Relaxed structures from a DFT study of an adlayer of CN on Al-terminated RuAl(100)

They can include metastable forms and reference structures, such as a clean host or a free molecule. Learned potentials proposed many of the starting structures, and made any amorphous part.

A slab (Al48C14N14Ru36), relaxed in rev-vdW-DF2 with the first 48 atoms held:
112
Lattice="10.7907 0 0 -4.1503 9.9606 0 0 0 25" pbc="T T F"
Al 0 0 6
Al 4.15 0.83 6
Al 8.3 1.66 6
Al 1.66 2.49 6
Al 5.81 3.32 6
Al -0.83 4.15 6
Al 3.32 4.98 6
Al 7.471 5.81 6
Al 0.83 6.64 6
Al 4.98 7.471 6
Al -1.66 8.3 6
Al 2.49 9.131 6
Ru 2.075 0.415 7.496
Ru 6.225 1.245 7.496
Ru -0.415 2.075 7.496
Ru 3.735 2.905 7.496
Ru 7.886 3.735 7.496
Ru 1.245 4.565 7.496
Ru 5.395 5.395 7.496
Ru -1.245 6.225 7.496
Ru 2.905 7.056 7.496
Ru 7.055 7.886 7.496
Ru 0.415 8.716 7.496
Ru 4.565 9.546 7.496
Al 0 0 8.993
Al 4.15 0.83 8.993
Al 8.3 1.66 8.993
Al 1.66 2.49 8.993
Al 5.81 3.32 8.993
Al -0.83 4.15 8.993
Al 3.32 4.98 8.993
Al 7.471 5.81 8.993
Al 0.83 6.64 8.993
Al 4.98 7.471 8.993
Al -1.66 8.3 8.993
Al 2.49 9.131 8.993
Ru 2.075 0.415 10.489
Ru 6.225 1.245 10.489
Ru -0.415 2.075 10.489
Ru 3.735 2.905 10.489
Ru 7.886 3.735 10.489
Ru 1.245 4.565 10.489
Ru 5.395 5.395 10.489
Ru -1.245 6.225 10.489
Ru 2.905 7.056 10.489
Ru 7.055 7.886 10.489
Ru 0.415 8.716 10.489
Ru 4.565 9.546 10.489
Al 1.594 2.508 11.941
Al 5.859 3.31 11.935
Al 3.303 5.018 11.922
Al 7.516 5.769 11.946
Al 4.934 7.49 11.923
Al -1.635 8.304 11.944
Al -0.007 0.031 11.951
Al 4.187 0.789 11.954
Al 8.314 1.665 12.023
Al -0.85 4.113 11.981
Al 0.809 6.645 11.999
Al 2.457 9.125 11.962
Ru 3.717 2.935 13.371
Ru 2.891 7.034 13.424
Ru 6.996 7.848 13.415
Ru 2.123 0.495 13.478
Ru 5.455 5.476 13.497
Ru 6.194 1.167 13.648
Ru -0.384 2.021 13.569
Ru 7.818 3.728 13.569
Ru 1.233 4.535 13.585
Ru -1.271 6.16 13.626
Ru 0.352 8.715 13.564
Ru 4.534 9.488 13.578
C 2.97 2.001 14.74
Al 5.651 3.227 14.782
Al 3.387 5.057 14.785
C 6.236 6.894 14.806
Al -1.826 8.221 14.753
Al -4.08 9.897 14.812
Al 8.338 1.691 14.943
Al -0.932 3.979 14.915
Al 0.883 6.694 14.913
Al 2.408 8.907 14.949
C 1.434 4.117 15.411
C 4.742 8.997 15.38
C 5.718 1.064 15.489
C -1.73 6.083 15.478
N 2.46 1.315 15.667
Al 7.224 4.897 15.75
Al -0.306 9.895 15.739
N 5.855 6.3 15.873
Al 0.661 2.189 16.304
N 1.688 3.74 16.54
N 5.123 8.709 16.497
N 5.201 0.897 16.584
N -2.239 5.931 16.574
N 6.061 3.607 16.687
N 0.727 6.5 16.741
N -1.501 8.672 16.679
C 0.32 0.193 16.84
N -0.862 3.538 16.813
C 3.625 5.094 16.796
C 8.149 1.369 16.876
C 2.533 8.5 16.974
Al 4.589 7.107 17.202
N 0.459 0.879 17.795
C 6.307 3.655 17.859
N 3.969 5.457 17.871
C 0.528 6.328 17.895
N 3.066 8.051 17.921
C -1.436 8.558 17.871
N 7.993 1.119 18.002
C -1.028 3.653 17.995

A slab (Al48C14N14Ru36), relaxed in rev-vdW-DF2 with the first 48 atoms held:
112
Lattice="10.7907 0 0 -4.1503 9.9606 0 0 0 25" pbc="T T F"
Al 0 0 6
Al 4.15 0.83 6
Al 8.3 1.66 6
Al 1.66 2.49 6
Al 5.81 3.32 6
Al -0.83 4.15 6
Al 3.32 4.98 6
Al 7.471 5.81 6
Al 0.83 6.64 6
Al 4.98 7.471 6
Al -1.66 8.3 6
Al 2.49 9.131 6
Ru 2.075 0.415 7.496
Ru 6.225 1.245 7.496
Ru -0.415 2.075 7.496
Ru 3.735 2.905 7.496
Ru 7.886 3.735 7.496
Ru 1.245 4.565 7.496
Ru 5.395 5.395 7.496
Ru -1.245 6.225 7.496
Ru 2.905 7.056 7.496
Ru 7.055 7.886 7.496
Ru 0.415 8.716 7.496
Ru 4.565 9.546 7.496
Al 0 0 8.993
Al 4.15 0.83 8.993
Al 8.3 1.66 8.993
Al 1.66 2.49 8.993
Al 5.81 3.32 8.993
Al -0.83 4.15 8.993
Al 3.32 4.98 8.993
Al 7.471 5.81 8.993
Al 0.83 6.64 8.993
Al 4.98 7.471 8.993
Al -1.66 8.3 8.993
Al 2.49 9.131 8.993
Ru 2.075 0.415 10.489
Ru 6.225 1.245 10.489
Ru -0.415 2.075 10.489
Ru 3.735 2.905 10.489
Ru 7.886 3.735 10.489
Ru 1.245 4.565 10.489
Ru 5.395 5.395 10.489
Ru -1.245 6.225 10.489
Ru 2.905 7.056 10.489
Ru 7.055 7.886 10.489
Ru 0.415 8.716 10.489
Ru 4.565 9.546 10.489
Al -0.008 0.033 11.945
Al 1.597 2.507 11.941
Al 5.856 3.313 11.937
Al 3.305 5.015 11.924
Al 7.516 5.765 11.943
Al 4.929 7.486 11.922
Al -1.629 8.304 11.946
Al 4.189 0.785 11.954
Al 8.318 1.668 12.019
Al -0.848 4.112 11.98
Al 0.809 6.656 12.007
Al 2.451 9.119 11.964
Ru 3.715 2.922 13.377
Ru 2.89 7.032 13.431
Ru 6.992 7.846 13.397
Ru 2.123 0.491 13.47
Ru 5.457 5.476 13.502
Ru 6.205 1.172 13.62
Ru -0.377 2.019 13.571
Ru 7.824 3.73 13.568
Ru 1.236 4.533 13.582
Ru -1.268 6.159 13.62
Ru 0.341 8.729 13.609
Ru 4.534 9.489 13.569
C 3 1.954 14.745
Al -1.838 8.228 14.742
Al 5.652 3.226 14.779
Al 3.391 5.05 14.785
C 6.255 6.904 14.804
Al -4.083 9.89 14.802
Al 8.342 1.693 14.938
Al -0.922 3.972 14.919
Al 0.885 6.687 14.919
Al 2.416 8.908 14.949
C 1.451 4.096 15.401
C 4.738 8.997 15.371
C 5.748 1.069 15.457
C -1.716 6.056 15.466
N 2.508 1.264 15.679
Al 7.229 4.894 15.748
N 5.867 6.302 15.864
Al -0.258 9.865 15.923
Al 0.684 2.165 16.29
N 1.715 3.711 16.526
N 5.123 8.709 16.487
N 5.278 0.949 16.578
N -2.216 5.907 16.57
N 6.069 3.613 16.689
N 0.724 6.485 16.747
C 0.329 0.175 16.835
N -0.833 3.519 16.812
C 3.632 5.092 16.795
C -1.648 8.517 16.772
C 8.168 1.37 16.872
C 2.529 8.501 16.978
Al 4.585 7.105 17.183
N -1.048 9.004 17.663
N 0.465 0.859 17.792
C 6.325 3.667 17.858
N 3.978 5.457 17.869
C 0.546 6.29 17.901
N 3.069 8.051 17.921
N 8.033 1.118 18
C -0.989 3.631 17.996

A slab (Al48C14N14Ru36), relaxed in rev-vdW-DF2 with the first 48 atoms held:
112
Lattice="10.7907 0 0 -4.1503 9.9606 0 0 0 25" pbc="T T F"
Al 0 0 6
Al 4.15 0.83 6
Al 8.3 1.66 6
Al 1.66 2.49 6
Al 5.81 3.32 6
Al -0.83 4.15 6
Al 3.32 4.98 6
Al 7.471 5.81 6
Al 0.83 6.64 6
Al 4.98 7.471 6
Al -1.66 8.3 6
Al 2.49 9.131 6
Ru 2.075 0.415 7.496
Ru 6.225 1.245 7.496
Ru -0.415 2.075 7.496
Ru 3.735 2.905 7.496
Ru 7.886 3.735 7.496
Ru 1.245 4.565 7.496
Ru 5.395 5.395 7.496
Ru -1.245 6.225 7.496
Ru 2.905 7.056 7.496
Ru 7.055 7.886 7.496
Ru 0.415 8.716 7.496
Ru 4.565 9.546 7.496
Al 0 0 8.993
Al 4.15 0.83 8.993
Al 8.3 1.66 8.993
Al 1.66 2.49 8.993
Al 5.81 3.32 8.993
Al -0.83 4.15 8.993
Al 3.32 4.98 8.993
Al 7.471 5.81 8.993
Al 0.83 6.64 8.993
Al 4.98 7.471 8.993
Al -1.66 8.3 8.993
Al 2.49 9.131 8.993
Ru 2.075 0.415 10.489
Ru 6.225 1.245 10.489
Ru -0.415 2.075 10.489
Ru 3.735 2.905 10.489
Ru 7.886 3.735 10.489
Ru 1.245 4.565 10.489
Ru 5.395 5.395 10.489
Ru -1.245 6.225 10.489
Ru 2.905 7.056 10.489
Ru 7.055 7.886 10.489
Ru 0.415 8.716 10.489
Ru 4.565 9.546 10.489
Al 1.631 2.518 11.935
Al 3.305 4.98 11.944
Al 4.953 7.497 11.934
Al 6.625 9.959 11.944
Al 4.205 0.816 11.96
Al 8.276 1.666 12.009
Al 5.833 3.289 11.96
Al -0.858 4.153 11.975
Al 7.526 5.797 11.96
Al 0.806 6.644 12.007
Al -1.638 8.269 11.961
Al 2.462 9.134 11.974
Ru -0.419 2.043 13.409
Ru 2.902 7.026 13.409
Ru 2.154 0.486 13.47
Ru 3.677 2.901 13.464
Ru 5.477 5.468 13.472
Ru 6.995 7.881 13.468
Ru 7.819 3.749 13.575
Ru 1.24 4.522 13.605
Ru 0.349 8.729 13.576
Ru 4.558 9.505 13.596
Ru 6.207 1.177 13.67
Ru -1.263 6.157 13.671
Al 0.126 0.11 14.837
C 2.869 1.849 14.826
Al 5.643 3.247 14.808
Al 3.449 5.093 14.835
C 6.182 6.83 14.833
Al -1.829 8.225 14.81
Al 8.368 1.716 14.922
Al -0.872 3.915 14.934
Al 0.898 6.695 14.913
Al 2.45 8.897 14.934
C 1.536 4.108 15.411
C 4.848 9.096 15.403
C 5.796 1.054 15.526
C -1.677 6.03 15.525
Al 7.21 4.942 15.769
Al -0.253 9.915 15.768
N 2.684 1.453 16.036
N 6.004 6.447 16.049
N 1.946 3.898 16.536
N 5.255 8.89 16.531
N 5.335 0.822 16.633
N -2.134 5.796 16.633
N 6.052 3.648 16.717
N -1.419 8.627 16.717
C 0.422 0.328 16.832
C 3.74 5.319 16.83
N 0.808 6.53 16.755
C 8.265 1.524 16.882
C -0.691 3.541 16.951
C 2.637 8.539 16.955
Al 1.475 2.289 17.291
Al 4.79 7.282 17.297
N 0.744 0.656 17.926
N -0.11 3.221 17.921
C 6.136 3.561 17.909
N 4.055 5.648 17.925
C 0.675 6.357 17.917
N 3.201 8.207 17.93
C -1.306 8.533 17.905
N 8.158 1.367 18.032

A slab (Al48C14N14Ru36), relaxed in rev-vdW-DF2 with the first 48 atoms held:
112
Lattice="10.7907 0 0 -4.1503 9.9606 0 0 0 25" pbc="T T F"
Al 0 0 6
Al 4.15 0.83 6
Al 8.3 1.66 6
Al 1.66 2.49 6
Al 5.81 3.32 6
Al -0.83 4.15 6
Al 3.32 4.98 6
Al 7.471 5.81 6
Al 0.83 6.64 6
Al 4.98 7.471 6
Al -1.66 8.3 6
Al 2.49 9.131 6
Ru 2.075 0.415 7.496
Ru 6.225 1.245 7.496
Ru -0.415 2.075 7.496
Ru 3.735 2.905 7.496
Ru 7.886 3.735 7.496
Ru 1.245 4.565 7.496
Ru 5.395 5.395 7.496
Ru -1.245 6.225 7.496
Ru 2.905 7.056 7.496
Ru 7.055 7.886 7.496
Ru 0.415 8.716 7.496
Ru 4.565 9.546 7.496
Al 0 0 8.993
Al 4.15 0.83 8.993
Al 8.3 1.66 8.993
Al 1.66 2.49 8.993
Al 5.81 3.32 8.993
Al -0.83 4.15 8.993
Al 3.32 4.98 8.993
Al 7.471 5.81 8.993
Al 0.83 6.64 8.993
Al 4.98 7.471 8.993
Al -1.66 8.3 8.993
Al 2.49 9.131 8.993
Ru 2.075 0.415 10.489
Ru 6.225 1.245 10.489
Ru -0.415 2.075 10.489
Ru 3.735 2.905 10.489
Ru 7.886 3.735 10.489
Ru 1.245 4.565 10.489
Ru 5.395 5.395 10.489
Ru -1.245 6.225 10.489
Ru 2.905 7.056 10.489
Ru 7.055 7.886 10.489
Ru 0.415 8.716 10.489
Ru 4.565 9.546 10.489
Al 1.595 2.508 11.941
Al 5.859 3.309 11.935
Al 3.303 5.018 11.922
Al 7.517 5.769 11.946
Al 4.934 7.489 11.923
Al -1.636 8.305 11.945
Al -0.007 0.03 11.951
Al 4.187 0.789 11.954
Al 8.314 1.665 12.022
Al -0.851 4.113 11.981
Al 0.81 6.645 12.001
Al 2.457 9.124 11.963
Ru 3.717 2.937 13.372
Ru 2.891 7.033 13.425
Ru 6.997 7.849 13.415
Ru 2.123 0.497 13.479
Ru 5.456 5.476 13.497
Ru 6.194 1.167 13.646
Ru -0.384 2.021 13.567
Ru 7.818 3.728 13.568
Ru 1.233 4.537 13.581
Ru -1.269 6.16 13.625
Ru 0.351 8.714 13.564
Ru 4.535 9.488 13.576
C 2.97 2.004 14.742
Al 5.652 3.227 14.784
Al 3.387 5.057 14.787
C 6.239 6.891 14.805
Al -1.826 8.22 14.753
Al -4.08 9.898 14.815
Al 8.339 1.69 14.942
Al -0.932 3.977 14.912
Al 0.885 6.695 14.923
Al 2.407 8.906 14.95
C 1.431 4.125 15.408
C 4.743 8.995 15.378
C 5.719 1.062 15.488
C -1.722 6.082 15.48
N 2.459 1.32 15.67
Al -0.308 9.896 15.741
Al 7.229 4.894 15.752
N 5.863 6.297 15.874
Al 0.662 2.195 16.309
N 1.687 3.749 16.538
N 5.129 8.707 16.492
N 5.202 0.894 16.583
N -2.235 5.93 16.574
N 6.064 3.605 16.688
N -1.502 8.671 16.679
C 0.318 0.199 16.842
N -0.862 3.537 16.811
C 3.63 5.094 16.799
C 8.15 1.364 16.873
C 0.711 6.481 16.868
C 2.529 8.49 16.975
Al 4.602 7.105 17.204
N 0.457 0.884 17.797
C 6.311 3.647 17.86
N 3.98 5.455 17.872
N 3.081 8.052 17.916
C -1.458 8.576 17.873
N 7.995 1.111 17.998
C -1.037 3.644 17.993
N 0.544 6.33 18.011

A slab (Al48C14N14Ru36), relaxed in rev-vdW-DF2 with the first 48 atoms held:
112
Lattice="10.7907 0 0 -4.1503 9.9606 0 0 0 25" pbc="T T F"
Al 0 0 6
Al 4.15 0.83 6
Al 8.3 1.66 6
Al 1.66 2.49 6
Al 5.81 3.32 6
Al -0.83 4.15 6
Al 3.32 4.98 6
Al 7.471 5.81 6
Al 0.83 6.64 6
Al 4.98 7.471 6
Al -1.66 8.3 6
Al 2.49 9.131 6
Ru 2.075 0.415 7.496
Ru 6.225 1.245 7.496
Ru -0.415 2.075 7.496
Ru 3.735 2.905 7.496
Ru 7.886 3.735 7.496
Ru 1.245 4.565 7.496
Ru 5.395 5.395 7.496
Ru -1.245 6.225 7.496
Ru 2.905 7.056 7.496
Ru 7.055 7.886 7.496
Ru 0.415 8.716 7.496
Ru 4.565 9.546 7.496
Al 0 0 8.993
Al 4.15 0.83 8.993
Al 8.3 1.66 8.993
Al 1.66 2.49 8.993
Al 5.81 3.32 8.993
Al -0.83 4.15 8.993
Al 3.32 4.98 8.993
Al 7.471 5.81 8.993
Al 0.83 6.64 8.993
Al 4.98 7.471 8.993
Al -1.66 8.3 8.993
Al 2.49 9.131 8.993
Ru 2.075 0.415 10.489
Ru 6.225 1.245 10.489
Ru -0.415 2.075 10.489
Ru 3.735 2.905 10.489
Ru 7.886 3.735 10.489
Ru 1.245 4.565 10.489
Ru 5.395 5.395 10.489
Ru -1.245 6.225 10.489
Ru 2.905 7.056 10.489
Ru 7.055 7.886 10.489
Ru 0.415 8.716 10.489
Ru 4.565 9.546 10.489
Al 1.637 2.479 11.922
Al 3.32 4.983 11.918
Al 4.196 0.811 11.968
Al 8.287 1.633 12.027
Al 5.844 3.279 11.963
Al -0.908 4.147 11.952
Al 7.521 5.797 11.966
Al 0.783 6.686 11.986
Al 4.962 7.515 11.954
Al -1.643 8.31 11.98
Al 2.49 9.145 11.981
Al 6.646 9.944 11.986
Ru -0.417 2.042 13.404
Ru 3.688 2.916 13.407
Ru 1.18 4.549 13.436
Ru 2.888 7.033 13.377
Ru 5.47 5.441 13.455
Ru 6.995 7.847 13.524
Ru 2.196 0.564 13.609
Ru 7.836 3.725 13.591
Ru 0.378 8.754 13.574
Ru 6.259 1.14 13.68
Ru -1.289 6.193 13.667
Ru 4.655 9.463 13.799
Al 3.436 5.097 14.717
Al 5.636 3.182 14.78
C 6.145 6.782 14.808
Al -1.799 8.316 14.816
Al -0.832 3.935 14.929
Al 0.867 6.723 14.883
Al 0.209 0.267 15.031
Al 8.403 1.714 14.969
C 2.978 1.917 14.953
Al 2.51 8.843 14.971
C 1.563 4.318 15.202
C 5.932 0.936 15.54
C -1.754 6.092 15.509
C 5.066 8.967 15.601
Al 7.242 4.859 15.745
Al 3.884 0.082 15.816
N 5.781 6.16 15.903
N 3.144 1.857 16.221
N 2.305 4.374 16.192
N -2.248 5.894 16.606
N 5.523 0.633 16.651
N 6.023 3.527 16.69
N 0.695 6.636 16.734
N 5.43 8.623 16.707
N -0.522 3.793 16.821
N -1.428 8.838 16.778
C 8.431 1.538 16.936
C 2.721 8.306 16.947
C 0.62 0.82 16.987
Al 4.803 6.949 17.336
Al 2.242 3.019 17.526
C 0.296 3.763 17.66
N 1.203 1.376 17.84
C 6.38 3.614 17.827
C -1.861 8.407 17.809
C 0.497 6.554 17.896
N 3.23 7.845 17.903
N 8.479 1.344 18.084
C 4.128 5.19 18.303
N 3.488 4.23 18.496

A slab (Al48C14N14Ru36), relaxed in rev-vdW-DF2 with the first 48 atoms held:
112
Lattice="10.7907 0 0 -4.1503 9.9606 0 0 0 25" pbc="T T F"
Al 0 0 6
Al 4.15 0.83 6
Al 8.3 1.66 6
Al 1.66 2.49 6
Al 5.81 3.32 6
Al -0.83 4.15 6
Al 3.32 4.98 6
Al 7.471 5.81 6
Al 0.83 6.64 6
Al 4.98 7.471 6
Al -1.66 8.3 6
Al 2.49 9.131 6
Ru 2.075 0.415 7.496
Ru 6.225 1.245 7.496
Ru -0.415 2.075 7.496
Ru 3.735 2.905 7.496
Ru 7.886 3.735 7.496
Ru 1.245 4.565 7.496
Ru 5.395 5.395 7.496
Ru -1.245 6.225 7.496
Ru 2.905 7.056 7.496
Ru 7.055 7.886 7.496
Ru 0.415 8.716 7.496
Ru 4.565 9.546 7.496
Al 0 0 8.993
Al 4.15 0.83 8.993
Al 8.3 1.66 8.993
Al 1.66 2.49 8.993
Al 5.81 3.32 8.993
Al -0.83 4.15 8.993
Al 3.32 4.98 8.993
Al 7.471 5.81 8.993
Al 0.83 6.64 8.993
Al 4.98 7.471 8.993
Al -1.66 8.3 8.993
Al 2.49 9.131 8.993
Ru 2.075 0.415 10.489
Ru 6.225 1.245 10.489
Ru -0.415 2.075 10.489
Ru 3.735 2.905 10.489
Ru 7.886 3.735 10.489
Ru 1.245 4.565 10.489
Ru 5.395 5.395 10.489
Ru -1.245 6.225 10.489
Ru 2.905 7.056 10.489
Ru 7.055 7.886 10.489
Ru 0.415 8.716 10.489
Ru 4.565 9.546 10.489
Al 1.632 2.517 11.934
Al 3.305 4.979 11.945
Al 4.952 7.497 11.934
Al 6.626 9.96 11.945
Al 4.205 0.816 11.961
Al 8.277 1.665 12.009
Al 5.832 3.288 11.961
Al -0.858 4.152 11.975
Al 7.525 5.796 11.96
Al 0.806 6.645 12.009
Al -1.638 8.268 11.961
Al 2.462 9.132 11.975
Ru -0.418 2.043 13.41
Ru 2.902 7.024 13.41
Ru 2.156 0.486 13.473
Ru 3.675 2.901 13.467
Ru 5.476 5.467 13.473
Ru 6.995 7.881 13.467
Ru 7.82 3.748 13.575
Ru 1.239 4.524 13.597
Ru 0.349 8.728 13.575
Ru 4.559 9.504 13.597
Ru 6.208 1.176 13.668
Ru -1.262 6.156 13.668
Al 0.129 0.111 14.84
C 2.866 1.846 14.832
Al 5.643 3.243 14.807
Al 3.449 5.092 14.841
C 6.186 6.827 14.832
Al -1.828 8.223 14.808
Al 8.369 1.715 14.922
Al -0.871 3.913 14.936
Al 0.898 6.695 14.922
Al 2.449 8.893 14.937
C 1.533 4.114 15.404
C 4.853 9.095 15.405
C 5.799 1.048 15.524
C -1.672 6.028 15.524
Al 7.213 4.935 15.77
Al -0.258 9.915 15.77
N 2.692 1.464 16.049
N 6.012 6.444 16.049
N 1.942 3.908 16.531
N 5.262 8.889 16.531
N 5.34 0.811 16.631
N -2.131 5.791 16.631
N 6.052 3.643 16.716
N -1.418 8.623 16.716
C 0.427 0.338 16.834
C 3.747 5.318 16.835
C 8.267 1.523 16.883
C 0.797 6.503 16.883
C -0.687 3.543 16.956
C 2.632 8.523 16.956
Al 1.48 2.3 17.299
Al 4.8 7.281 17.299
N 0.747 0.665 17.929
N -0.107 3.226 17.927
C 6.126 3.541 17.907
N 4.067 5.646 17.929
N 3.213 8.206 17.927
C -1.343 8.522 17.907
N 8.162 1.363 18.032
N 0.691 6.343 18.032

A slab (Al48C14N14Ru36), relaxed in rev-vdW-DF2 with the first 48 atoms held:
112
Lattice="10.7907 0 0 -4.1503 9.9606 0 0 0 25" pbc="T T F"
Al 0 0 6
Al 4.15 0.83 6
Al 8.3 1.66 6
Al 1.66 2.49 6
Al 5.81 3.32 6
Al -0.83 4.15 6
Al 3.32 4.98 6
Al 7.471 5.81 6
Al 0.83 6.64 6
Al 4.98 7.471 6
Al -1.66 8.3 6
Al 2.49 9.131 6
Ru 2.075 0.415 7.496
Ru 6.225 1.245 7.496
Ru -0.415 2.075 7.496
Ru 3.735 2.905 7.496
Ru 7.886 3.735 7.496
Ru 1.245 4.565 7.496
Ru 5.395 5.395 7.496
Ru -1.245 6.225 7.496
Ru 2.905 7.056 7.496
Ru 7.055 7.886 7.496
Ru 0.415 8.716 7.496
Ru 4.565 9.546 7.496
Al 0 0 8.993
Al 4.15 0.83 8.993
Al 8.3 1.66 8.993
Al 1.66 2.49 8.993
Al 5.81 3.32 8.993
Al -0.83 4.15 8.993
Al 3.32 4.98 8.993
Al 7.471 5.81 8.993
Al 0.83 6.64 8.993
Al 4.98 7.471 8.993
Al -1.66 8.3 8.993
Al 2.49 9.131 8.993
Ru 2.075 0.415 10.489
Ru 6.225 1.245 10.489
Ru -0.415 2.075 10.489
Ru 3.735 2.905 10.489
Ru 7.886 3.735 10.489
Ru 1.245 4.565 10.489
Ru 5.395 5.395 10.489
Ru -1.245 6.225 10.489
Ru 2.905 7.056 10.489
Ru 7.055 7.886 10.489
Ru 0.415 8.716 10.489
Ru 4.565 9.546 10.489
Al 1.636 2.478 11.92
Al 3.322 4.984 11.92
Al 4.196 0.81 11.966
Al 8.288 1.633 12.026
Al 5.843 3.284 11.965
Al -0.91 4.146 11.953
Al 7.516 5.797 11.967
Al 0.784 6.688 11.988
Al 4.963 7.513 11.955
Al -1.643 8.309 11.979
Al 2.49 9.144 11.982
Al 6.646 9.944 11.985
Ru -0.414 2.042 13.404
Ru 3.686 2.912 13.403
Ru 1.176 4.551 13.428
Ru 2.891 7.034 13.382
Ru 5.468 5.447 13.469
Ru 6.997 7.85 13.525
Ru 2.196 0.56 13.605
Ru 7.836 3.725 13.589
Ru 0.376 8.756 13.575
Ru 6.257 1.14 13.68
Ru -1.29 6.189 13.666
Ru 4.651 9.463 13.794
Al 3.423 5.082 14.715
Al 5.632 3.183 14.777
C 6.163 6.792 14.82
Al -1.795 8.311 14.813
Al -0.834 3.927 14.938
Al 0.867 6.722 14.881
Al 0.205 0.256 15.022
Al 8.403 1.712 14.96
C 2.968 1.923 14.951
Al 2.506 8.845 14.975
C 1.535 4.328 15.207
C 5.921 0.939 15.539
C -1.744 6.077 15.506
C 5.05 8.968 15.6
Al 7.245 4.848 15.748
Al 3.866 0.088 15.826
N 5.799 6.163 15.908
N 3.12 1.866 16.219
N 2.294 4.38 16.185
N 5.509 0.64 16.649
N -2.221 5.853 16.609
N 6.007 3.527 16.688
N 0.687 6.656 16.729
N 5.406 8.62 16.706
N -1.442 8.838 16.778
C 8.448 1.581 16.928
C -0.397 3.806 16.93
C 0.618 0.792 16.977
C 2.715 8.312 16.954
Al 4.784 6.938 17.33
Al 2.178 3.026 17.521
N 1.199 1.348 17.83
C 6.35 3.627 17.828
N 0.354 3.734 17.824
C -1.937 8.377 17.767
C 0.472 6.683 17.892
N 3.221 7.848 17.91
N 8.504 1.432 18.084
C 4.093 5.182 18.29
N 3.443 4.229 18.491

A slab (Al48C16N16Ru36), relaxed in rev-vdW-DF2 with the first 48 atoms held:
116
Lattice="10.7907 0 0 -4.1503 9.9606 0 0 0 25" pbc="T T F"
Al 0 0 6
Al 4.15 0.83 6
Al 8.3 1.66 6
Al 1.66 2.49 6
Al 5.81 3.32 6
Al -0.83 4.15 6
Al 3.32 4.98 6
Al 7.471 5.81 6
Al 0.83 6.64 6
Al 4.98 7.471 6
Al -1.66 8.3 6
Al 2.49 9.131 6
Ru 2.075 0.415 7.496
Ru 6.225 1.245 7.496
Ru -0.415 2.075 7.496
Ru 3.735 2.905 7.496
Ru 7.886 3.735 7.496
Ru 1.245 4.565 7.496
Ru 5.395 5.395 7.496
Ru -1.245 6.225 7.496
Ru 2.905 7.056 7.496
Ru 7.055 7.886 7.496
Ru 0.415 8.716 7.496
Ru 4.565 9.546 7.496
Al 0 0 8.993
Al 4.15 0.83 8.993
Al 8.3 1.66 8.993
Al 1.66 2.49 8.993
Al 5.81 3.32 8.993
Al -0.83 4.15 8.993
Al 3.32 4.98 8.993
Al 7.471 5.81 8.993
Al 0.83 6.64 8.993
Al 4.98 7.471 8.993
Al -1.66 8.3 8.993
Al 2.49 9.131 8.993
Ru 2.075 0.415 10.489
Ru 6.225 1.245 10.489
Ru -0.415 2.075 10.489
Ru 3.735 2.905 10.489
Ru 7.886 3.735 10.489
Ru 1.245 4.565 10.489
Ru 5.395 5.395 10.489
Ru -1.245 6.225 10.489
Ru 2.905 7.056 10.489
Ru 7.055 7.886 10.489
Ru 0.415 8.716 10.489
Ru 4.565 9.546 10.489
Al 4.101 0.822 11.944
Al 1.672 2.456 11.886
Al 5.771 3.359 11.941
Al -0.825 4.146 11.942
Al 3.348 4.989 11.893
Al 4.996 7.482 11.923
Al 6.621 9.924 11.915
Al 8.338 1.659 11.975
Al 7.446 5.822 11.955
Al 0.853 6.653 11.961
Al -1.657 8.317 11.966
Al 2.508 9.098 11.998
Ru 6.212 1.254 13.422
Ru 1.366 4.497 13.44
Ru -0.318 1.97 13.492
Ru 1.954 0.471 13.592
Ru 3.603 2.954 13.576
Ru 7.868 3.715 13.569
Ru 5.261 5.424 13.604
Ru -1.236 6.225 13.62
Ru 3.076 7.015 13.566
Ru 6.959 7.947 13.564
Ru 0.467 8.699 13.631
Ru 4.623 9.522 13.686
Al -0.591 4.041 14.721
Al 7.354 5.865 14.745
Al 4.113 0.881 14.795
Al 5.7 3.304 14.831
Al 1.096 6.498 14.792
Al -1.738 8.399 14.843
C 7.087 0.833 14.937
C 0.719 1.062 14.955
C 2.344 3.655 14.969
C 4.096 6.146 15.012
C 5.825 8.477 15.004
C 8.211 3.497 15.396
C 1.149 8.658 15.421
C -0.833 6.131 15.528
Al 9.441 1.572 15.641
N 7.969 0.357 15.71
Al 3.551 8.28 15.808
N 0.351 1.045 16.334
N 2.085 3.658 16.272
N 5.522 8.353 16.349
N 8.918 3.267 16.396
N 3.891 6.256 16.384
N -0.091 6.02 16.485
N 1.768 8.537 16.464
C 7.363 5.729 16.724
C 3.768 0.923 16.759
C 5.335 3.424 16.805
C -2.08 8.419 16.843
Al 1.473 2.243 17.317
Al 3.021 4.872 17.343
Al 5.326 6.82 17.471
Al 6.43 9.585 17.475
N 3.053 1.239 17.632
N 4.631 3.857 17.64
N 6.896 5.806 17.8
N -2.743 8.672 17.779
N 9.418 0.498 18.543
N 2.252 5.6 18.783
C 8.438 1.078 18.865
N 0.773 2.755 18.881
N 4.923 7.511 19.077
C 1.617 6.293 19.503
C 0.358 3.019 19.959
C 4.835 7.757 20.235
